Relaxed structures from a DFT study of interstitial O near the interface of HfO2/SiO2 on Si(001)

They can include metastable forms and reference structures, such as a clean host or a free molecule. Learned potentials proposed many of the starting structures, and made any amorphous part.

A periodic cell (H8Hf66O261Si244, charge -2), relaxed in HSE06:
579
Lattice="10.8885 10.8885 0 -10.8885 10.8885 0 1.0762 -0.3654 37.9438" pbc="T T T"
O -2.552 8.107 0.23
O -8.017 13.607 0.183
O 2.87 13.607 0.181
O -2.554 18.994 0.234
Si -1.411 9.262 0.251
Si -6.842 14.735 0.289
Si 4.042 14.737 0.291
Si -1.414 20.149 0.264
Si 1.612 1.719 0.433
Si 2.018 7.047 0.358
Si -6.766 9.384 0.427
Si 4.122 9.385 0.426
Si 1.607 12.61 0.426
Si 2.017 17.936 0.364
Si -3.676 6.971 0.501
Si -3.678 17.856 0.499
Si -1.697 3.565 0.626
Si -3.37 12.678 0.571
Si 7.514 12.677 0.581
Si -1.697 14.457 0.619
Si 0.26 8.144 1.534
Si 0.259 19.032 1.541
Si -8.041 10.935 1.626
Si 2.844 10.936 1.621
Si 3.038 5.459 1.71
Si -2.389 10.899 1.706
Si 8.497 10.899 1.716
Si -5.199 13.666 1.659
Si 5.685 13.669 1.664
Si 3.036 16.348 1.715
Si -2.566 5.381 1.802
Si -5.238 8.192 1.751
Si 5.648 8.19 1.75
Si -2.566 16.267 1.801
Si 0.116 2.756 1.863
Si 0.114 13.646 1.859
Si -1.083 6.79 2.985
Si -9.344 9.525 2.994
Si 1.543 9.524 2.991
Si -3.835 9.569 3.042
Si 7.05 9.566 3.046
Si -6.597 12.262 2.976
Si 4.287 12.261 2.975
Si -1.085 17.676 2.988
Si 1.577 4.155 3.064
Si -6.533 6.796 3.121
Si 4.353 6.794 3.12
Si 1.575 15.042 3.064
Si -1.09 1.284 3.192
Si -3.949 4.104 3.159
Si -1.091 12.172 3.187
Si -3.948 14.989 3.157
Si -2.524 2.702 4.431
Si 0.229 5.486 4.431
Si -7.96 8.184 4.379
Si -2.464 8.159 4.359
Si 2.926 8.184 4.378
Si -5.238 10.911 4.377
Si 5.646 10.911 4.379
Si -7.942 13.623 4.37
Si -2.524 13.588 4.43
Si 2.944 13.622 4.37
Si 0.228 16.371 4.432
Si -2.466 19.045 4.362
Si -5.232 5.464 4.53
Si -10.613 10.828 4.488
Si 0.273 10.828 4.485
Si -5.232 16.35 4.528
Si -6.582 9.537 5.748
Si 4.301 9.537 5.75
Si -1.138 4.086 5.76
Si 4.269 4.074 5.794
Si -3.813 6.831 5.791
Si 1.584 6.839 5.771
Si -1.134 9.489 5.784
Si -3.889 12.244 5.772
Si 6.998 12.246 5.771
Si -9.263 12.253 5.775
Si 1.622 12.252 5.775
Si -1.138 14.971 5.761
Si 4.268 14.964 5.792
Si -3.814 17.716 5.792
Si 1.586 17.726 5.767
Si -1.133 20.376 5.784
Si 0.233 2.722 7.115
Si -2.478 5.444 7.149
Si 2.926 5.466 7.123
Si -5.207 8.187 7.123
Si 5.679 8.184 7.122
Si -7.915 10.899 7.145
Si -2.506 10.878 7.101
Si 2.968 10.9 7.146
Si 8.382 10.878 7.097
Si -5.233 13.61 7.128
Si 0.231 13.608 7.119
Si 5.655 13.614 7.126
Si -2.478 16.327 7.149
Si 2.927 16.355 7.122
Si 0.224 8.152 7.154
Si 0.227 19.037 7.15
Si -1.151 1.353 8.454
Si -3.869 4.077 8.48
Si 1.579 4.105 8.475
Si -6.572 6.803 8.472
Si -1.126 6.799 8.522
Si 4.315 6.802 8.474
Si -9.292 9.517 8.477
Si -3.84 9.538 8.489
Si 1.589 9.522 8.484
Si 7.048 9.54 8.483
Si -1.153 12.241 8.461
Si -6.553 12.257 8.51
Si 4.332 12.262 8.505
Si -3.868 14.959 8.482
Si 1.578 14.997 8.473
Si -1.122 17.683 8.517
Si 2.974 2.775 9.819
Si -5.218 5.444 9.843
Si 5.668 5.434 9.841
Si -7.913 8.172 9.841
Si 2.973 8.175 9.839
Si 0.188 10.86 9.814
Si 5.715 10.909 9.846
Si 11.082 10.856 9.799
Si -2.521 13.585 9.84
Si 8.37 13.589 9.831
Si 2.974 13.671 9.817
Si 0.228 5.432 9.868
Si -2.501 8.168 9.865
Si 8.389 8.165 9.851
Si -5.172 10.903 9.856
Si 0.229 16.32 9.87
Si 1.586 1.36 11.045
Si 1.582 12.266 11.048
Si -1.183 4.071 11.177
Si -3.877 6.807 11.206
Si 1.609 6.809 11.193
Si 7.013 6.804 11.19
Si -6.505 9.518 11.182
Si 4.379 9.531 11.172
Si 9.734 9.524 11.229
Si -1.185 14.963 11.18
Si 4.338 14.993 11.248
Si 1.609 17.698 11.197
Si 4.34 4.093 11.251
Si -1.159 9.526 11.251
Si -3.839 12.234 11.275
Si 7.047 12.244 11.262
Si 0.197 2.632 12.4
Si -7.897 10.956 12.377
Si 2.995 10.979 12.371
Si 0.196 13.535 12.413
Si -2.528 5.45 12.557
Si 2.988 5.506 12.579
Si -5.177 8.171 12.625
Si 0.25 8.159 12.556
Si 5.711 8.172 12.594
Si 8.36 10.836 12.65
Si -5.193 13.605 12.643
Si 5.704 13.627 12.632
Si -2.537 16.339 12.555
Si 2.992 16.401 12.589
Si 0.239 19.048 12.551
Si -2.536 10.835 12.685
Si 1.564 4.012 13.666
Si -9.198 9.587 13.713
Si 1.703 9.6 13.704
Si 1.551 14.931 13.682
Si -1.119 6.788 13.905
Si -6.585 12.176 13.907
Si -1.078 12.199 13.905
Si 4.302 12.22 13.894
Si 9.805 12.189 13.887
Si -1.142 17.695 13.903
Si -3.859 4.124 14.017
Si -6.61 6.916 14.038
Si 4.282 6.918 14.008
Si -3.863 15.001 14.011
Si 7.044 9.469 14.098
Si -3.847 9.459 14.151
Si 2.642 2.489 15.041
Si 0.083 5.138 15.029
Si 2.642 13.416 15.049
Si 0.063 16.064 15.043
Si 0.572 0.158 15.127
Si 3.362 8.811 15.148
Si 0.596 11.061 15.128
Si -2.15 2.936 15.151
Si -7.597 8.765 15.203
Si -5.766 10.382 15.219
Si 5.162 10.425 15.162
Si -2.145 13.842 15.165
Si -5.014 5.773 15.327
Si 5.858 5.76 15.296
Si 8.254 7.837 15.434
Si -2.587 7.816 15.457
O 1.571 1.371 15.553
O -1.008 4.031 15.608
O 1.591 12.277 15.554
O -1.028 14.961 15.62
O 7.071 6.761 15.722
O -3.784 6.755 15.751
H 0.921 5.749 16.079
H 0.846 16.689 16.128
O 3.063 3.285 16.384
O 3.039 14.23 16.391
O 0.381 10.229 16.52
O -2.693 13.072 16.487
O 8.168 13.053 16.471
O 0.319 21.112 16.516
O 2.663 8.769 16.646
H -5.493 10.823 16.615
H 5.433 10.83 16.57
O 5.103 5.425 16.695
O 5.127 16.342 16.734
O 2.491 19.528 16.652
O -1.865 8.042 16.917
O -1.979 18.994 16.912
Si 1.392 9.368 17.478
Si 1.283 20.234 17.51
O -0.756 5.807 17.797
O -4.387 14.48 17.804
O 6.483 14.47 17.809
Si 2.605 3.331 17.94
Si 2.575 14.291 17.946
O -0.871 16.813 17.946
O 0.543 8.11 18.008
Si -3.025 13.618 17.982
Si 7.833 13.593 17.963
O 1.081 3.91 18.061
Si 5.321 4.651 18.096
Si -0.901 7.393 18.075
O 1.068 14.919 18.069
Si 5.326 15.553 18.13
Si -1.117 18.398 18.171
O 0.327 19.121 18.177
O -1.687 3.443 18.453
O -8.228 12.742 18.548
O 2.605 12.801 18.537
O -1.66 14.379 18.453
O 3.844 4.17 18.591
Si -0.381 4.435 18.591
O 3.837 15.091 18.607
Si -0.4 15.412 18.639
O -8.941 10.247 18.661
O 1.947 10.267 18.694
O -3.468 12.425 18.929
O 7.372 12.414 18.935
O -4.92 5.548 19.317
O 5.937 5.572 19.269
Si -8.868 11.626 19.518
Si 2.006 11.672 19.516
O -1.457 7.546 19.573
O -1.909 18.641 19.583
O 0.501 1.226 19.85
O 6.584 10.098 19.943
O 0.485 12.142 19.854
O -4.33 10.242 20.119
O -0.242 4.742 20.15
Si 7.461 11.446 20.223
O -0.205 15.672 20.202
Si -3.486 11.619 20.338
O 9.054 11.144 20.366
O -1.893 11.326 20.559
Si -4.524 16.117 20.8
Si -4.663 5.288 20.896
O -8.044 11.479 20.868
O 2.874 11.548 20.858
Si -0.575 1.012 21.016
Si -0.547 11.99 21.073
O -3.081 15.471 21.075
Si -1.49 7.818 21.164
Si -1.708 18.912 21.183
O -3.136 4.898 21.332
Hf 5.962 8.83 21.307
O 5.211 14.998 21.415
O -5.65 15.136 21.436
O 6.368 6.711 21.477
O -3.045 7.962 21.533
O -0.492 19.824 21.493
O -0.642 9.044 21.632
Hf -4.745 9.073 21.634
O 7.029 12.12 21.613
O -4.054 12.462 21.578
O 3.175 5.808 21.653
O -4.96 6.628 21.706
O 3.263 16.734 21.705
O -0.935 2.417 21.812
Hf -1.159 4.456 21.831
O 4.108 8.263 21.806
Hf -1.196 15.413 21.841
O -0.817 13.391 21.912
O 7.851 8.621 22.005
O 1.511 7.791 22.102
O -6.708 8.419 22.091
O -1.604 17.514 22.054
O 2.848 3.183 22.165
Si 3.845 4.43 22.194
O -1.23 6.561 22.226
O 2.787 14.118 22.194
Si 3.854 15.317 22.221
O 1.604 18.66 22.165
Si 2.965 7.251 22.336
O 0.153 11.242 22.329
O 10.892 11.154 22.328
Si 3.076 18.174 22.418
O 5.384 10.291 22.578
O -5.962 10.651 22.688
O -3.533 10.057 22.825
Hf -7.687 11.925 22.769
Hf 3.085 11.986 22.782
O 0.388 4.719 23.108
Hf -3.342 6.538 23.141
Hf 0.641 9.309 23.111
Hf 0.647 20.134 23.118
O 0.365 15.76 23.166
Hf 7.553 6.685 23.322
O 2.564 10.017 23.262
O -8.451 10.035 23.385
Hf -4.295 11.732 23.45
Hf 6.547 11.773 23.521
O 4.852 12.859 23.575
O 1.535 1.836 23.676
O -6.082 12.985 23.698
O 3.791 4.699 23.838
O 1.563 12.768 23.755
O -4.451 15.96 23.834
Hf -0.467 1.561 23.929
O -2.04 4.802 23.902
O -4.445 4.99 23.886
O 3.826 15.527 23.878
O -2.07 15.815 23.931
O 3.298 7.295 24.009
O 5.837 7.66 24.011
Hf -0.484 12.489 23.962
O 8.369 12.878 23.985
O -2.472 12.976 23.988
O -4.977 7.65 24.069
Hf 4.391 9.251 24.131
O 3.323 18.127 24.109
Hf 1.848 3.806 24.168
Hf -6.557 9.287 24.178
Hf 1.821 14.781 24.195
Hf -0.499 6.082 24.586
O 0.525 7.897 24.628
O -2.248 7.389 24.673
O -0.239 10.666 24.735
O 0.527 18.736 24.665
O 10.588 10.657 24.759
Hf -0.5 16.951 24.752
O -2.203 18.37 24.792
O 6.186 10.196 24.895
Hf 5.002 5.972 24.985
O -4.945 10.213 25.049
Hf -3.44 14.518 24.999
Hf 7.494 14.51 25.03
Hf 5.051 16.896 24.992
O -7.332 11.296 25.148
O 3.679 11.255 25.07
O 0.091 3.075 25.266
O 0.084 14.007 25.276
O 1.327 5.541 25.371
O -4.297 12.594 25.539
O 6.546 12.597 25.525
O 1.332 16.4 25.493
Hf -6.365 13.098 25.693
Hf 4.512 13.141 25.707
O 2.681 3.046 25.909
O 2.683 13.933 25.912
Hf 2.088 7.347 25.974
O 3.665 8.806 26.019
O 5.57 14.924 25.994
O -5.339 14.958 25.956
Hf 2.119 18.243 26.025
O -7.264 8.813 26.085
O 6.641 6.339 26.343
O -4.238 6.313 26.366
O -2.326 9.795 26.421
O -1.124 6.057 26.507
O 3.693 6.071 26.495
O 8.571 9.796 26.541
O 3.733 16.958 26.524
O -1.155 16.919 26.624
Hf -2.63 7.615 26.66
Hf -4.115 10.685 26.747
Hf 8.257 7.617 26.792
Hf -0.422 10.433 26.767
Hf 10.491 10.475 26.799
Hf 6.796 10.689 26.753
O 1.398 0.809 26.937
O -2.921 3.786 26.933
O 1.254 9.164 26.858
Hf -7.904 10.527 26.941
Hf 2.984 10.513 26.897
O 1.42 11.697 26.878
O -2.94 14.684 26.903
O 1.213 20.04 26.904
O -0.999 12.363 27.043
Hf 0.898 2.748 27.135
O 9.881 12.387 27.068
Hf 0.902 13.633 27.161
O -6.202 11.8 27.387
O 4.657 11.839 27.351
O -4.364 8.85 27.594
O 6.462 8.872 27.572
Hf -4.409 4.947 27.901
O -0.93 8.011 27.92
Hf -4.429 15.834 27.878
O 1.839 6.896 28.037
O 1.901 17.818 28.088
O -0.969 18.837 28.055
O -0.528 3.962 28.194
O -3.661 12.055 28.218
O 7.225 12.069 28.188
O -0.544 14.828 28.216
O 2.2 3.806 28.328
O 2.2 14.717 28.33
Hf -2.068 13.413 28.358
Hf 8.849 13.433 28.4
Hf 3.322 5.497 28.47
O -2.856 6.19 28.517
O -6.026 14.605 28.489
O 4.864 14.604 28.515
Hf 3.351 16.399 28.487
Hf -0.931 5.933 28.616
O -2.917 17.085 28.557
O 5.154 6.436 28.84
Hf -0.983 16.774 28.752
O -5.695 6.428 28.868
Hf 0.795 8.558 28.945
O -8.172 9.732 28.919
O 2.746 9.722 28.86
O -0.304 10.365 28.869
O 10.568 10.351 28.894
Hf 0.786 19.427 28.985
Hf -5.338 12.788 29.188
Hf 5.559 12.8 29.202
O 0.863 1.91 29.418
Hf -5.12 8.359 29.39
Hf 5.73 8.361 29.387
O 0.904 12.788 29.378
O -3.63 14.389 29.409
O 7.256 14.377 29.429
O -5.515 10.497 29.674
O 5.354 10.502 29.655
O -7.199 12.412 29.916
O 3.695 12.413 29.916
O 0.089 7.004 30.081
O 0.134 17.841 30.133
Hf 2.325 2.996 30.201
Hf 2.343 13.897 30.198
O -1.653 12.79 30.263
O 9.207 12.755 30.288
O 2.84 5.15 30.371
O -3.525 8.223 30.404
O 7.337 8.249 30.39
O 2.873 16.028 30.39
Hf -7.306 10.378 30.538
Hf 3.555 10.382 30.516
Hf -0.028 11.41 30.57
Hf 10.85 11.394 30.596
O -1.38 4.604 30.812
O -1.38 15.546 30.796
O -6.484 8.498 30.922
O 4.382 8.505 30.908
O 0.903 9.389 30.87
O 0.854 20.262 30.905
O -5.053 13.385 31.254
O 5.829 13.38 31.264
Hf -2.994 14.144 31.378
Hf 7.9 14.144 31.4
O 1.916 0.849 31.633
O 1.917 11.753 31.626
O 1.062 3.697 31.703
O 1.049 14.597 31.669
Si 7.684 8.443 31.949
Si -0.32 4.489 32
Si -3.196 8.431 31.962
Si -0.322 15.392 31.991
O 3.51 3.428 32.053
O -3.838 4.935 32.115
Hf 0.246 7.882 32.102
O 3.496 14.302 32.074
O -3.833 15.825 32.109
Hf 0.24 18.76 32.133
O -1.736 7.882 32.236
O -1.749 18.766 32.216
O 2.377 7.239 32.262
O -3.449 9.977 32.342
O 7.44 9.986 32.342
O -1.029 11.001 32.274
O 9.859 11.013 32.313
O 2.377 18.123 32.273
Hf 2.496 5.211 32.443
Si -6.079 13.505 32.513
Si 4.806 13.501 32.524
Hf 2.495 16.098 32.452
O 0.336 5.835 32.595
O 0.333 16.712 32.635
O -7.682 9.858 32.732
O 3.197 9.862 32.717
O -3.078 12.627 32.65
O 7.802 12.634 32.684
O -4.391 7.61 32.793
O 6.49 7.616 32.776
Si -2.492 11.161 32.925
Si 8.391 11.167 32.947
O -6.671 12.042 32.913
O 4.22 12.037 32.926
O 4.721 5.977 32.961
Hf -6.842 7.971 32.954
Hf 4.039 7.977 32.95
Si -8.17 11.375 33.01
Si 2.718 11.38 33.005
O 4.722 16.86 32.973
Si -4.521 5.959 33.116
Si 6.367 5.965 33.105
O -1.093 14.482 33.123
O -1.079 3.595 33.153
O 0.295 8.705 33.926
O -5.477 14.206 33.862
O 5.41 14.207 33.869
O 0.286 19.602 33.944
O 1.909 0.79 34.341
O 1.904 11.681 34.334
O 2.421 5.225 34.417
O 2.427 16.111 34.426
O -3.706 5.849 34.532
O -3.71 16.752 34.524
O -2.623 10.975 34.555
O 8.247 10.967 34.573
Si -0.892 3.442 34.792
O 3.409 7.644 34.825
Si -0.899 14.335 34.767
O 3.411 18.532 34.833
O 0.62 13.779 35.141
O 0.628 2.887 35.164
O -1.63 7.46 35.271
O -2.087 13.403 35.305
O 8.81 13.394 35.327
O -1.269 15.801 35.329
O -1.632 18.353 35.279
O 3.485 2.528 35.379
O -1.264 4.908 35.356
Si 2.442 6.475 35.429
Si -0.134 8.135 35.354
O 3.479 13.421 35.378
Si -5.782 13.68 35.382
Si 5.102 13.686 35.388
Si 2.444 17.364 35.435
Si -0.135 19.025 35.37
Si 1.958 1.946 35.478
Si -2.412 6.062 35.494
O -4.685 12.467 35.534
O 6.199 12.476 35.549
Si 1.951 12.84 35.469
Si -2.415 16.954 35.488
Si -3.074 12.14 35.568
Si 7.809 12.14 35.583
O 0.939 6.997 35.754
O 0.94 17.885 35.759
O -0.092 9.218 36.606
O -5.452 14.678 36.636
O 5.428 14.688 36.64
O -0.091 20.108 36.621
O 1.885 1.234 36.937
O 2.878 5.906 36.898
O 1.875 12.133 36.931
O 2.875 16.794 36.906
O -3.043 6.014 36.995
O -3.039 16.895 36.992
O -2.747 11.674 37.075
O 8.131 11.668 37.09
H -5.044 9.593 37.163
H 5.847 9.593 37.162
H -0.133 14.53 37.243
H -0.131 3.636 37.251
O -6.775 7.889 37.91
O 4.115 7.888 37.904
